Relaxed point defects in Na2NbTaTe4 (Pmmn)

Each is one defect in a periodic cell, named by the atoms that it adds and removes. Nearby atoms may have rearranged, and its site needn't be the most stable one. Unless it was free, the lattice is the bulk crystal's, which may come from another functional.

Na in place of one Ta atom (Na17Nb8Ta7Te32, charge -1, atomic moments summing to 0.7 μB), relaxed in r2SCAN+rVV10:
64
Lattice="-7.5803 0 6.5664 7.5803 0 6.5664 0 16.0325 0" pbc="T T T"
Nb 0.947 4.008 1.648
Na 0.948 12.024 1.629
Na 0.946 8.2 1.655
Na 0.946 15.847 1.655
Te -1.09 10.238 2.828
Te 2.981 10.237 2.832
Te -1.09 13.811 2.829
Te 2.981 13.811 2.833
Te 0.946 2.232 3.835
Te -2.853 2.258 3.843
Te -2.853 5.757 3.844
Te 0.947 5.783 3.836
Nb -4.742 12.024 4.764
Na -4.774 0.002 4.895
Ta -0.939 4.008 4.932
Ta 2.832 4.007 4.933
Na -4.774 8.014 4.894
Na -1.001 8.046 4.927
Na 2.885 8.047 4.94
Na -1.001 16.003 4.927
Na 2.885 16.002 4.94
Ta -4.753 4.007 4.952
Nb -1.078 12.024 5.036
Nb 2.967 12.023 5.039
Te -6.634 10.204 5.872
Te -6.633 13.844 5.871
Te 0.943 10.264 5.971
Te 0.943 13.784 5.97
Te -2.947 10.255 6.084
Te 4.837 10.254 6.083
Te -2.947 13.793 6.083
Te 4.837 13.793 6.082
Te -4.755 2.229 7.114
Te -0.958 2.236 7.097
Te 2.849 2.238 7.1
Te 6.648 2.228 7.115
Te -4.755 5.787 7.113
Te -0.958 5.78 7.096
Te 2.849 5.777 7.099
Te 6.648 5.788 7.114
Ta 0.945 12.024 8.149
Na -2.879 0.021 8.241
Na 0.946 0.04 8.156
Na 4.762 0.022 8.238
Nb -2.855 4.009 8.198
Nb 0.944 4.008 8.188
Nb 4.749 4.008 8.198
Na -2.88 7.994 8.241
Na 0.946 7.975 8.157
Na 4.762 7.994 8.239
Ta -2.732 12.024 8.253
Ta 4.622 12.024 8.251
Te -0.898 10.203 9.219
Te 2.789 10.205 9.218
Te -0.898 13.845 9.22
Te 2.789 13.844 9.219
Te -2.836 2.257 10.411
Te 0.947 2.255 10.388
Te -2.836 5.759 10.412
Te 0.946 5.761 10.389
Nb -0.946 12.024 11.331
Na -0.911 0.001 11.463
Ta -0.935 4.007 11.519
Na -0.912 8.016 11.463

Na in place of one Ta atom (Na17Nb8Ta7Te32, charge -3, atomic moments summing to 0.9 μB), relaxed in r2SCAN+rVV10:
64
Lattice="-7.5803 0 6.5664 7.5803 0 6.5664 0 16.0325 0" pbc="T T T"
Nb 0.946 4.008 1.65
Na 0.94 8.255 1.641
Na 0.948 12.024 1.648
Na 0.94 15.793 1.641
Te -1.079 10.223 2.821
Te 2.97 10.217 2.821
Te -1.079 13.826 2.822
Te 2.97 13.832 2.821
Te 0.947 2.225 3.836
Te -2.851 2.253 3.847
Te -2.851 5.763 3.847
Te 0.947 5.791 3.836
Nb -4.735 12.024 4.706
Ta -0.938 4.008 4.927
Ta 2.832 4.008 4.929
Na -4.763 8.071 4.901
Na -1.01 8.115 4.946
Na -1.01 15.934 4.946
Na -4.763 15.977 4.901
Ta -4.752 4.008 4.952
Na 2.9 8.108 4.955
Nb -1.06 12.024 5.028
Nb 2.952 12.024 5.024
Na 2.9 15.94 4.955
Te -6.634 10.212 5.878
Te -6.634 13.836 5.878
Te 0.947 10.273 5.983
Te 0.947 13.775 5.982
Te -2.943 10.28 6.087
Te 4.832 10.277 6.088
Te -2.943 13.769 6.086
Te 4.832 13.771 6.088
Te -4.755 2.226 7.114
Te -0.961 2.237 7.093
Te 2.853 2.238 7.098
Te 6.644 2.226 7.116
Te -4.755 5.79 7.113
Te -0.961 5.779 7.093
Te 2.854 5.778 7.098
Te 6.644 5.79 7.115
Na 0.943 0.011 8.142
Na 0.943 8.004 8.142
Nb -2.857 4.008 8.201
Nb 0.945 4.008 8.19
Nb 4.75 4.008 8.205
Na -2.876 8.041 8.225
Na 4.764 8.043 8.24
Ta 0.943 12.024 8.187
Na -2.876 16.007 8.225
Na 4.764 16.005 8.24
Ta -2.71 12.024 8.28
Ta 4.598 12.024 8.279
Te -0.894 10.17 9.216
Te 2.78 10.171 9.215
Te -0.894 13.878 9.216
Te 2.78 13.877 9.216
Te -2.836 2.252 10.41
Te 0.947 2.25 10.394
Te -2.835 5.764 10.41
Te 0.946 5.765 10.394
Nb -0.955 12.024 11.275
Ta -0.937 4.008 11.519
Na -0.921 8.073 11.469
Na -0.921 15.976 11.47

Na in place of one Nb atom (Na17Nb7Ta8Te32, charge -2, atomic moments summing to 1.3 μB), relaxed in r2SCAN+rVV10:
64
Lattice="-7.5803 0 6.5664 7.5803 0 6.5664 0 16.0325 0" pbc="T T T"
Na 0.945 0.221 1.628
Na 0.945 4.009 1.633
Na 0.944 7.796 1.628
Ta 0.947 12.024 1.601
Te -0.932 10.255 2.714
Te 2.826 10.256 2.716
Te -0.932 13.794 2.713
Te 2.825 13.794 2.715
Te -2.749 2.254 3.78
Te -2.749 5.763 3.779
Te 0.948 2.23 3.979
Te 0.948 5.788 3.979
Ta -4.611 4.009 4.843
Na -0.912 0.025 4.939
Na 2.81 0.026 4.944
Na -4.696 0.057 4.903
Na -4.697 7.96 4.903
Na -0.912 7.992 4.94
Na 2.81 7.99 4.944
Nb -4.743 12.025 4.933
Nb -0.938 12.025 4.913
Nb 2.836 12.025 4.915
Ta -0.968 4.009 5.113
Ta 2.866 4.009 5.11
Te -6.633 10.234 6.016
Te -2.834 10.254 6.01
Te 0.949 10.257 6.028
Te 4.731 10.253 6.012
Te -6.633 13.816 6.017
Te -2.834 13.796 6.011
Te 0.949 13.793 6.029
Te 4.731 13.797 6.013
Te -4.621 2.208 7.013
Te 6.512 2.207 7.013
Te -4.621 5.81 7.013
Te 6.512 5.81 7.013
Te -0.907 2.161 7.173
Te 2.799 2.166 7.173
Te -0.907 5.855 7.174
Te 2.799 5.851 7.173
Nb -2.726 4.008 8.14
Nb 4.62 4.008 8.142
Na -2.881 0.019 8.173
Na 4.767 0.023 8.177
Nb 0.945 4.008 8.191
Na -2.881 7.999 8.173
Na 4.766 7.994 8.176
Ta -2.858 12.025 8.182
Ta 0.948 12.025 8.195
Ta 4.753 12.024 8.182
Na 0.95 8.022 8.255
Na 0.95 16.027 8.255
Te -0.958 10.267 9.294
Te 2.855 10.267 9.295
Te -0.959 13.783 9.293
Te 2.855 13.782 9.294
Te -2.935 2.253 10.344
Te -2.934 5.764 10.343
Te 0.948 2.278 10.43
Te 0.947 5.739 10.43
Ta -1.075 4.009 11.409
Na -0.99 0.058 11.467
Na -0.99 7.959 11.467
Nb -0.943 12.025 11.498

Na in place of one Nb atom (Na17Nb7Ta8Te32, charge -4), relaxed in r2SCAN+rVV10:
64
Lattice="-7.5803 0 6.5664 7.5803 0 6.5664 0 16.0325 0" pbc="T T T"
Na 0.951 0.239 1.61
Na 0.946 4.008 1.624
Na 0.951 7.778 1.61
Ta 0.947 12.025 1.633
Te -0.931 10.235 2.699
Te 2.826 10.235 2.699
Te -0.93 13.815 2.699
Te 2.826 13.815 2.699
Te -2.763 2.223 3.784
Te -2.763 5.795 3.784
Te 0.952 2.216 3.964
Te 0.952 5.801 3.964
Ta -4.604 4.009 4.813
Na -4.698 0.052 4.92
Na -4.698 7.965 4.919
Nb -4.75 12.025 4.885
Nb -0.937 12.025 4.855
Nb 2.832 12.025 4.856
Na -0.905 0.026 4.954
Na 2.809 0.026 4.959
Na -0.905 7.991 4.955
Na 2.809 7.991 4.959
Ta -0.999 4.009 5.06
Ta 2.902 4.009 5.059
Te -6.635 10.247 6.018
Te -2.834 10.277 6.011
Te 0.948 10.278 6.037
Te 4.727 10.276 6.016
Te -6.635 13.802 6.018
Te -2.834 13.773 6.01
Te 0.948 13.772 6.037
Te 4.728 13.773 6.016
Te -4.62 2.206 7.012
Te 6.514 2.203 7.016
Te -4.62 5.811 7.012
Te 6.514 5.815 7.015
Te -0.909 2.194 7.157
Te 2.809 2.195 7.157
Te -0.909 5.823 7.157
Te 2.809 5.822 7.157
Na -2.866 0.032 8.138
Na -2.866 7.984 8.139
Na 0.953 0.029 8.233
Na 4.756 0.032 8.157
Nb -2.725 4.009 8.193
Nb 0.949 4.009 8.207
Nb 4.622 4.009 8.195
Na 0.953 7.988 8.233
Na 4.756 7.985 8.157
Ta -2.862 12.025 8.224
Ta 0.945 12.025 8.246
Ta 4.755 12.025 8.228
Te -0.961 10.246 9.282
Te 2.851 10.248 9.285
Te -0.961 13.804 9.282
Te 2.852 13.801 9.285
Te -2.919 2.22 10.345
Te -2.919 5.797 10.345
Te 0.946 2.271 10.438
Te 0.946 5.746 10.437
Ta -1.085 4.009 11.383
Nb -0.94 12.025 11.45
Na -0.99 0.051 11.485
Na -0.99 7.967 11.485

Na in place of one Nb atom (Na17Nb7Ta8Te32, charge -1, atomic moments summing to 0.8 μB), loosely relaxed in r2SCAN+rVV10:
64
Lattice="-7.5803 0 6.5664 7.5803 0 6.5664 0 16.0325 0" pbc="T T T"
Na 0.949 0.195 1.618
Na 0.946 4.008 1.634
Na 0.948 7.821 1.618
Ta 0.948 12.025 1.603
Te -0.93 10.257 2.716
Te 2.827 10.257 2.715
Te -0.93 13.793 2.716
Te 2.828 13.793 2.715
Te -2.738 2.242 3.783
Te -2.737 5.776 3.783
Te 0.948 2.228 3.984
Te 0.947 5.789 3.984
Ta -4.601 4.009 4.811
Na -4.696 0.021 4.901
Na -4.697 7.996 4.901
Na -0.905 8.026 4.946
Na 2.801 8.027 4.946
Nb -4.741 12.025 4.929
Nb -0.937 12.025 4.915
Nb 2.831 12.025 4.914
Na -0.906 16.024 4.946
Na 2.801 16.023 4.946
Ta -0.962 4.008 5.098
Ta 2.857 4.008 5.098
Te -6.631 10.238 6.017
Te -2.833 10.258 6.01
Te 0.947 10.26 6.034
Te 4.73 10.259 6.011
Te -6.631 13.812 6.017
Te -2.833 13.792 6.011
Te 0.947 13.79 6.034
Te 4.73 13.792 6.011
Te -4.613 2.217 6.992
Te 6.504 2.215 6.997
Te -4.613 5.8 6.992
Te 6.503 5.802 6.997
Te -0.908 2.178 7.181
Te 2.803 2.176 7.179
Te -0.908 5.839 7.18
Te 2.803 5.841 7.179
Nb -2.733 4.008 8.157
Nb 0.949 4.009 8.227
Nb 4.624 4.009 8.157
Na -2.88 8.024 8.167
Na 4.769 8.03 8.173
Ta -2.857 12.025 8.183
Ta 0.945 12.025 8.197
Ta 4.753 12.025 8.185
Na -2.879 16.026 8.167
Na 4.77 16.02 8.173
Na 0.945 8.043 8.255
Na 0.945 16.006 8.255
Te -0.959 10.266 9.292
Te 2.849 10.269 9.291
Te -0.959 13.784 9.292
Te 2.85 13.782 9.291
Te -2.947 2.24 10.351
Te 0.946 2.27 10.447
Te 0.946 5.747 10.447
Te -2.946 5.776 10.352
Ta -1.085 4.008 11.383
Na -0.985 0.021 11.475
Na -0.985 7.997 11.475
Nb -0.941 12.025 11.495

Na in place of one Nb atom (Na17Nb7Ta8Te32, charge -3, atomic moments summing to 0.4 μB), relaxed in r2SCAN+rVV10:
64
Lattice="-7.5803 0 6.5664 7.5803 0 6.5664 0 16.0325 0" pbc="T T T"
Na 0.946 0.239 1.625
Na 0.944 4.009 1.636
Na 0.946 7.778 1.626
Ta 0.948 12.025 1.604
Te -0.933 10.253 2.711
Te 2.828 10.253 2.713
Te -0.933 13.797 2.711
Te 2.828 13.797 2.712
Te -2.75 2.239 3.783
Te -2.75 5.779 3.783
Te 0.95 2.221 3.972
Te 0.949 5.796 3.971
Ta -4.6 4.009 4.822
Na -0.906 0.035 4.946
Na -4.696 0.075 4.908
Na -4.696 7.942 4.909
Na -0.906 7.982 4.946
Nb -4.746 12.025 4.927
Nb -0.937 12.025 4.906
Nb 2.836 12.025 4.907
Na 2.809 0.036 4.951
Na 2.809 7.981 4.951
Ta -0.982 4.009 5.099
Ta 2.881 4.009 5.098
Te -6.633 10.231 6.017
Te -2.836 10.257 6.008
Te 0.95 10.26 6.031
Te 4.733 10.257 6.012
Te -6.632 13.818 6.017
Te -2.836 13.793 6.008
Te 0.949 13.79 6.031
Te 4.733 13.793 6.013
Te -4.62 2.21 7.017
Te 6.509 2.207 7.02
Te -4.619 5.807 7.017
Te 6.509 5.81 7.02
Te -0.907 2.172 7.167
Te 2.801 2.174 7.168
Te -0.907 5.845 7.168
Te 2.802 5.843 7.168
Na -2.877 0.036 8.16
Na 0.949 0.016 8.249
Na 4.763 0.034 8.173
Nb -2.711 4.008 8.175
Nb 0.947 4.009 8.194
Nb 4.605 4.008 8.177
Na -2.877 7.982 8.16
Na 0.948 8 8.249
Na 4.763 7.984 8.173
Ta -2.856 12.025 8.185
Ta 0.946 12.024 8.202
Ta 4.749 12.024 8.188
Te -0.959 10.261 9.293
Te 2.85 10.262 9.295
Te -0.958 13.789 9.293
Te 2.85 13.787 9.295
Te -2.934 2.237 10.346
Te -2.933 5.78 10.345
Te 0.946 2.28 10.432
Te 0.946 5.737 10.432
Ta -1.087 4.009 11.391
Na -0.991 0.075 11.475
Na -0.992 7.943 11.476
Nb -0.939 12.025 11.492

Na in place of one Te atom (Na17Nb8Ta8Te31, charge +1), relaxed in r2SCAN+rVV10:
64
Lattice="-7.5803 0 6.5664 7.5803 0 6.5664 0 16.0325 0" pbc="T T T"
Nb 0.949 3.99 1.631
Na 0.947 8.022 1.646
Na 0.949 16.031 1.647
Ta 0.948 12.025 1.656
Te -0.969 10.267 2.735
Te 2.864 10.264 2.738
Te -0.929 13.766 2.791
Te 2.823 13.766 2.793
Te 0.947 2.22 3.832
Te -2.895 2.275 3.803
Te 0.947 5.744 3.824
Te -2.847 5.757 3.819
Na -1.163 0.145 4.786
Na 3.05 0.148 4.784
Ta -0.951 3.989 4.923
Ta 2.848 3.99 4.923
Na -4.74 8.01 4.929
Na -0.967 7.975 4.891
Na 2.857 7.971 4.899
Nb -4.725 12.052 4.907
Na -4.742 15.99 4.938
Ta -4.742 4.024 4.959
Nb -0.844 11.948 4.991
Nb 2.738 11.946 4.993
Te 0.945 10.105 6.012
Te 4.732 10.248 6.006
Te -6.634 10.292 6.016
Te -2.837 10.253 6.005
Te -6.635 13.799 6.043
Te -2.75 13.795 6.009
Te 4.643 13.798 6.006
Na 0.943 14.302 6.005
Te -4.73 2.225 7.102
Te -0.936 2.214 7.085
Te 2.835 2.214 7.085
Te 6.63 2.226 7.101
Te -4.743 5.787 7.118
Te -0.94 5.764 7.083
Te 2.841 5.764 7.087
Te 6.64 5.787 7.12
Ta 0.946 11.928 8.063
Nb -2.834 4.003 8.17
Nb 0.95 3.996 8.196
Nb 4.733 4.002 8.171
Na -2.823 7.994 8.189
Na 0.946 7.967 8.215
Na 4.719 7.995 8.205
Ta -2.812 12.027 8.172
Ta 4.705 12.028 8.169
Na -2.839 16.015 8.186
Na 4.737 16.016 8.186
Na 0.949 0.169 8.434
Te -0.884 13.772 9.199
Te 2.777 13.772 9.197
Te -0.93 10.261 9.293
Te 2.821 10.262 9.293
Te -2.788 2.277 10.37
Te 0.951 2.28 10.447
Te -2.836 5.759 10.384
Te 0.953 5.774 10.399
Ta -0.938 4.026 11.523
Na -0.938 8.003 11.493
Nb -0.964 12.05 11.474
Na -0.939 15.997 11.497

Na in place of one Te atom (Na17Nb8Ta8Te31, charge -1, atomic moments summing to 1.5 μB), relaxed in r2SCAN+rVV10:
64
Lattice="-7.5803 0 6.5664 7.5803 0 6.5664 0 16.0325 0" pbc="T T T"
Nb 0.947 4.02 1.637
Na 0.946 8.033 1.631
Ta 0.95 12.018 1.647
Na 0.956 16.005 1.673
Te -0.951 10.225 2.71
Te 2.852 10.233 2.718
Te -0.927 13.753 2.816
Te 2.829 13.751 2.825
Te 0.948 2.248 3.83
Te -2.873 2.27 3.823
Te -2.841 5.778 3.845
Te 0.949 5.774 3.843
Na -1.081 0.126 4.874
Na 2.965 0.125 4.884
Ta -4.744 4.025 4.95
Ta -0.945 4.006 4.944
Ta 2.839 4.005 4.947
Na -4.765 8.017 4.92
Na -0.953 8.027 4.927
Na 2.855 8.032 4.927
Nb -4.716 12.037 4.93
Na -4.739 15.982 4.929
Nb -1.011 11.889 4.973
Nb 2.895 11.895 4.991
Na 0.929 14.115 5.825
Te 0.944 10.181 5.998
Te 4.802 10.198 6.045
Te -6.631 10.287 6.017
Te -6.63 13.796 6.045
Te -2.781 13.799 6.038
Te 4.679 13.801 6.036
Te -2.905 10.188 6.053
Te -4.734 2.241 7.11
Te -0.964 2.241 7.115
Te 2.856 2.24 7.117
Te 6.629 2.235 7.113
Te -4.747 5.798 7.112
Te -0.943 5.789 7.104
Te 2.839 5.79 7.104
Te 6.641 5.796 7.109
Ta 0.958 11.949 8.102
Nb -2.848 4.033 8.201
Nb 0.947 4.006 8.192
Nb 4.743 4.033 8.199
Na -2.836 8 8.232
Na 0.947 8.023 8.187
Na 4.734 7.997 8.215
Ta -2.83 12.011 8.187
Ta 4.732 12.012 8.187
Na -2.846 16 8.212
Na 4.731 16.001 8.209
Na 0.944 0.088 8.263
Te -0.897 13.769 9.219
Te 2.799 13.768 9.225
Te -0.933 10.258 9.298
Te 2.838 10.252 9.299
Te -2.815 2.269 10.394
Te 0.949 2.259 10.418
Te -2.841 5.774 10.417
Te 0.947 5.777 10.392
Ta -0.939 4.021 11.518
Na -0.921 8.022 11.485
Nb -0.962 12.041 11.495
Na -0.945 15.979 11.492

Na in place of one Te atom (Na17Nb8Ta8Te31, charge -3), loosely relaxed in r2SCAN+rVV10:
64
Lattice="-7.5803 0 6.5664 7.5803 0 6.5664 0 16.0325 0" pbc="T T T"
Na 0.96 8.048 1.641
Nb 0.948 4.03 1.67
Ta 0.928 12.01 1.656
Na 0.954 15.981 1.697
Te -0.954 10.212 2.723
Te 2.841 10.257 2.781
Te -0.947 13.744 2.825
Te 2.828 13.726 2.864
Te -2.857 2.268 3.825
Te -2.828 5.786 3.844
Te 0.947 2.23 3.852
Te 0.944 5.795 3.86
Na -1.076 0.113 4.89
Na 2.938 0.087 4.925
Ta -4.725 4.027 4.939
Na -4.768 8.006 4.905
Na -0.96 8.045 4.946
Nb -4.709 12.037 4.922
Na -4.732 15.984 4.923
Ta -0.929 4.009 4.961
Ta 2.823 4.008 4.954
Na 2.832 8.045 4.954
Nb -1.07 11.877 4.973
Nb 2.915 11.918 5.111
Na 0.855 14.102 5.793
Te -2.935 10.17 6.05
Te 0.92 10.191 5.981
Te 4.811 10.175 6.031
Te -6.632 10.29 6.01
Te -6.627 13.789 6.047
Te -2.789 13.806 6.033
Te 4.706 13.825 6.059
Te -4.739 2.244 7.115
Te -0.965 2.221 7.114
Te 2.858 2.229 7.112
Te 6.643 2.244 7.106
Te -4.747 5.798 7.114
Te -0.949 5.812 7.107
Te 2.838 5.806 7.103
Te 6.653 5.8 7.098
Ta 1.05 11.976 8.04
Na 0.96 0.065 8.222
Nb -2.844 4.038 8.209
Nb 0.942 4.006 8.16
Nb 4.749 4.042 8.198
Na -2.846 8.034 8.245
Na 0.947 8.041 8.161
Na 4.74 7.996 8.21
Ta -2.864 12.001 8.161
Ta 4.756 11.99 8.166
Na -2.842 15.977 8.217
Na 4.749 16.02 8.21
Te -0.877 13.749 9.188
Te 2.843 13.781 9.222
Te 2.844 10.239 9.288
Te -0.905 10.284 9.258
Te -2.835 2.251 10.395
Te 0.949 2.262 10.41
Te -2.858 5.789 10.413
Te 0.946 5.769 10.381
Na -0.913 8.029 11.444
Ta -0.964 4.023 11.496
Nb -0.971 12.042 11.495
Na -0.938 15.968 11.471

Ta in place of one Na atom (Na15Nb8Ta9Te32, charge +2, atomic moments summing to 1.3 μB), loosely relaxed in r2SCAN+rVV10:
64
Lattice="-7.5803 0 6.5664 7.5803 0 6.5664 0 16.0325 0" pbc="T T T"
Ta 0.948 0.014 1.625
Nb 0.949 3.889 1.63
Na 0.949 8.018 1.637
Ta 0.948 12.136 1.619
Te -0.932 10.352 2.709
Te 2.829 10.353 2.708
Te -0.912 13.944 2.703
Te 2.808 13.944 2.703
Te 0.948 2.096 3.795
Te -2.867 2.184 3.848
Te -2.859 5.679 3.844
Te 0.948 5.678 3.814
Na -0.955 0.006 4.938
Na 2.851 0.005 4.939
Ta -0.944 3.919 4.907
Ta 2.841 3.92 4.907
Na -4.734 8.035 4.929
Na -0.948 8.016 4.91
Na 2.845 8.014 4.907
Nb -0.916 12.115 4.901
Nb 2.813 12.115 4.9
Na -4.73 16.017 4.893
Ta -4.775 3.921 4.971
Nb -4.735 12.117 4.958
Te -6.63 10.342 6.036
Te -2.828 10.34 6.018
Te 0.949 10.313 6.01
Te 4.724 10.338 6.016
Te -2.822 13.87 6.013
Te 0.948 13.866 6.037
Te 4.718 13.868 6.012
Te -6.633 13.954 6.055
Te -4.762 2.073 7.131
Te 6.661 2.075 7.129
Te -0.938 2.193 7.102
Te 2.833 2.193 7.101
Te -4.753 5.698 7.122
Te -0.962 5.701 7.089
Te 2.858 5.701 7.089
Te 6.65 5.696 7.124
Na -2.794 0.004 8.215
Na 0.947 0.004 8.205
Na 4.692 0.008 8.21
Nb -2.869 3.92 8.205
Nb 4.765 3.919 8.206
Nb 0.948 3.956 8.206
Na -2.839 8.012 8.206
Na 0.948 8.014 8.203
Na 4.736 8.012 8.207
Ta -2.871 12.115 8.177
Ta 0.948 12.079 8.179
Ta 4.768 12.114 8.176
Te -0.964 10.347 9.303
Te 2.861 10.348 9.301
Te -0.941 13.826 9.292
Te 2.839 13.828 9.29
Te -2.819 2.186 10.413
Te 0.947 2.181 10.386
Te -2.824 5.68 10.411
Te 0.95 5.709 10.412
Ta -0.909 3.923 11.536
Na -0.94 8.034 11.501
Nb -0.948 12.115 11.527
Na -0.96 16.018 11.458

Ta in place of one Na atom (Na15Nb8Ta9Te32, charge +4), loosely relaxed in r2SCAN+rVV10:
64
Lattice="-7.5803 0 6.5664 7.5803 0 6.5664 0 16.0325 0" pbc="T T T"
Ta 0.949 0.006 1.63
Nb 0.948 3.901 1.564
Ta 0.949 12.124 1.607
Na 0.947 8.033 1.656
Te -0.931 10.361 2.718
Te 2.829 10.361 2.716
Te -0.874 13.964 2.691
Te 2.772 13.964 2.69
Te 0.949 2.098 3.741
Te -2.866 2.206 3.84
Te -2.862 5.638 3.834
Te 0.948 5.643 3.81
Na -0.949 0.014 4.919
Na 2.849 0.013 4.919
Na -4.73 8.029 4.917
Na -0.953 8.003 4.898
Na 2.849 8.005 4.898
Nb -0.92 12.132 4.897
Nb 2.817 12.13 4.896
Na -4.727 16.026 4.868
Ta -4.777 3.91 5.047
Ta -0.934 3.904 4.953
Ta 2.831 3.904 4.954
Nb -4.75 12.132 4.985
Te -6.632 10.333 6.029
Te -2.827 10.348 6.014
Te 0.948 10.321 6.002
Te 4.725 10.347 6.013
Te -2.824 13.885 6.012
Te 0.95 13.878 6.036
Te 4.72 13.883 6.014
Te -6.631 13.996 6.085
Te -0.942 2.156 7.109
Te 2.839 2.155 7.109
Te -4.754 5.733 7.13
Te -0.974 5.714 7.095
Te 2.872 5.714 7.095
Te 6.648 5.733 7.131
Te -4.794 2.006 7.151
Te 6.69 2.006 7.152
Nb -2.893 3.905 8.141
Nb 0.949 3.949 8.144
Nb 4.788 3.905 8.142
Na -2.836 8.027 8.221
Na 0.948 8.028 8.214
Na 4.732 8.029 8.223
Ta -2.891 12.123 8.172
Ta 0.948 12.085 8.176
Ta 4.788 12.122 8.173
Na -2.799 16.025 8.233
Na 0.947 16.024 8.227
Na 4.696 16.023 8.234
Te -0.973 10.367 9.309
Te 2.868 10.367 9.309
Te -0.949 13.825 9.295
Te 2.845 13.825 9.294
Te -2.817 2.207 10.405
Te 0.947 2.209 10.383
Te -2.822 5.639 10.401
Te 0.95 5.67 10.406
Na -0.96 16.024 11.438
Na -0.949 8.026 11.48
Ta -0.907 3.911 11.613
Nb -0.933 12.132 11.552

Ta in place of one Na atom (Na15Nb8Ta9Te32, charge -2), relaxed in r2SCAN+rVV10:
64
Lattice="-7.5803 0 6.5664 7.5803 0 6.5664 0 16.0325 0" pbc="T T T"
Ta 0.947 0.018 1.607
Nb 0.948 3.925 1.635
Na 0.949 8.017 1.638
Ta 0.948 12.106 1.613
Te -0.927 10.303 2.703
Te 2.823 10.306 2.703
Te -0.906 13.929 2.694
Te 2.805 13.931 2.691
Te 0.948 2.095 3.784
Te 0.947 5.732 3.809
Te -2.873 2.217 3.852
Te -2.865 5.726 3.854
Na -0.929 0.006 4.864
Na 2.823 0.003 4.865
Ta -0.936 3.959 4.888
Ta 2.832 3.958 4.887
Na -4.729 8.033 4.926
Na -0.952 8.013 4.916
Na 2.848 8.012 4.913
Nb -0.909 12.068 4.888
Nb 2.808 12.07 4.889
Ta -4.79 3.963 4.983
Nb -4.742 12.072 4.974
Na -4.763 16.02 4.976
Te -6.628 10.288 6.04
Te -2.822 10.291 6.01
Te 0.95 10.273 6.016
Te 4.721 10.289 6.01
Te -2.817 13.839 6.006
Te 0.948 13.837 6.027
Te 4.716 13.837 6.007
Te -6.63 13.951 6.072
Te -4.783 2.086 7.135
Te 6.678 2.089 7.136
Te -0.958 2.226 7.093
Te 2.853 2.224 7.094
Te -4.762 5.749 7.129
Te -0.965 5.734 7.088
Te 2.857 5.733 7.087
Te 6.657 5.748 7.13
Na -2.88 0.012 8.207
Na 0.944 0.011 8.202
Na 4.783 0.009 8.205
Nb -2.887 3.965 8.22
Nb 0.947 3.983 8.204
Nb 4.781 3.965 8.22
Na -2.833 8.009 8.208
Na 0.948 8.011 8.201
Na 4.723 8.002 8.206
Ta -2.887 12.077 8.168
Ta 0.949 12.053 8.184
Ta 4.786 12.076 8.168
Te -0.965 10.313 9.304
Te 2.863 10.313 9.303
Te -0.956 13.8 9.301
Te 2.854 13.801 9.298
Te -2.811 2.216 10.418
Te 0.947 2.201 10.398
Te -2.82 5.727 10.42
Te 0.95 5.752 10.403
Ta -0.895 3.964 11.549
Na -0.944 8.031 11.495
Nb -0.938 12.071 11.543
Na -0.921 16.022 11.55

Ta in place of one Na atom (Na15Nb8Ta9Te32, charge +1, atomic moments summing to 2 μB), relaxed in r2SCAN+rVV10:
64
Lattice="-7.5803 0 6.5664 7.5803 0 6.5664 0 16.0325 0" pbc="T T T"
Ta 0.948 0.013 1.628
Nb 0.949 3.916 1.629
Na 0.948 8.018 1.637
Ta 0.947 12.106 1.62
Te -0.937 10.333 2.711
Te 2.832 10.334 2.711
Te -0.92 13.92 2.704
Te 2.814 13.918 2.705
Te 0.949 2.118 3.809
Te -2.871 2.2 3.848
Te -2.859 5.705 3.844
Te 0.948 5.696 3.814
Na -0.949 0.009 4.921
Na 2.846 0.007 4.92
Ta -0.95 3.941 4.908
Ta 2.849 3.941 4.906
Na -4.734 8.033 4.93
Na -0.947 8.013 4.912
Na 2.845 8.012 4.91
Nb -0.914 12.094 4.906
Nb 2.81 12.093 4.907
Na -4.732 16.016 4.913
Ta -4.777 3.945 4.965
Nb -4.728 12.096 4.956
Te -6.63 10.325 6.032
Te -2.826 10.316 6.015
Te 0.948 10.295 6.014
Te 4.723 10.314 6.014
Te -2.817 13.854 6.012
Te 0.948 13.854 6.036
Te 4.714 13.855 6.011
Te -6.631 13.929 6.05
Te -4.756 2.097 7.123
Te 6.654 2.099 7.123
Te -0.947 2.206 7.101
Te 2.84 2.207 7.099
Te -4.753 5.716 7.123
Te -0.961 5.719 7.091
Te 2.856 5.718 7.09
Te 6.65 5.715 7.124
Na -2.821 0.005 8.212
Na 0.945 0.008 8.205
Na 4.715 0.011 8.209
Nb -2.868 3.943 8.213
Nb 4.763 3.942 8.212
Nb 0.947 3.967 8.203
Na -2.837 8.011 8.205
Na 0.948 8.012 8.202
Na 4.732 8.009 8.205
Ta -2.868 12.092 8.171
Ta 0.948 12.067 8.183
Ta 4.764 12.092 8.169
Te -0.963 10.328 9.303
Te 2.859 10.328 9.302
Te -0.948 13.816 9.293
Te 2.845 13.817 9.29
Te -2.812 2.199 10.414
Te 0.948 2.193 10.389
Te -2.822 5.706 10.411
Te 0.949 5.728 10.406
Ta -0.906 3.946 11.531
Na -0.942 8.033 11.5
Nb -0.954 12.095 11.525
Na -0.946 16.016 11.482
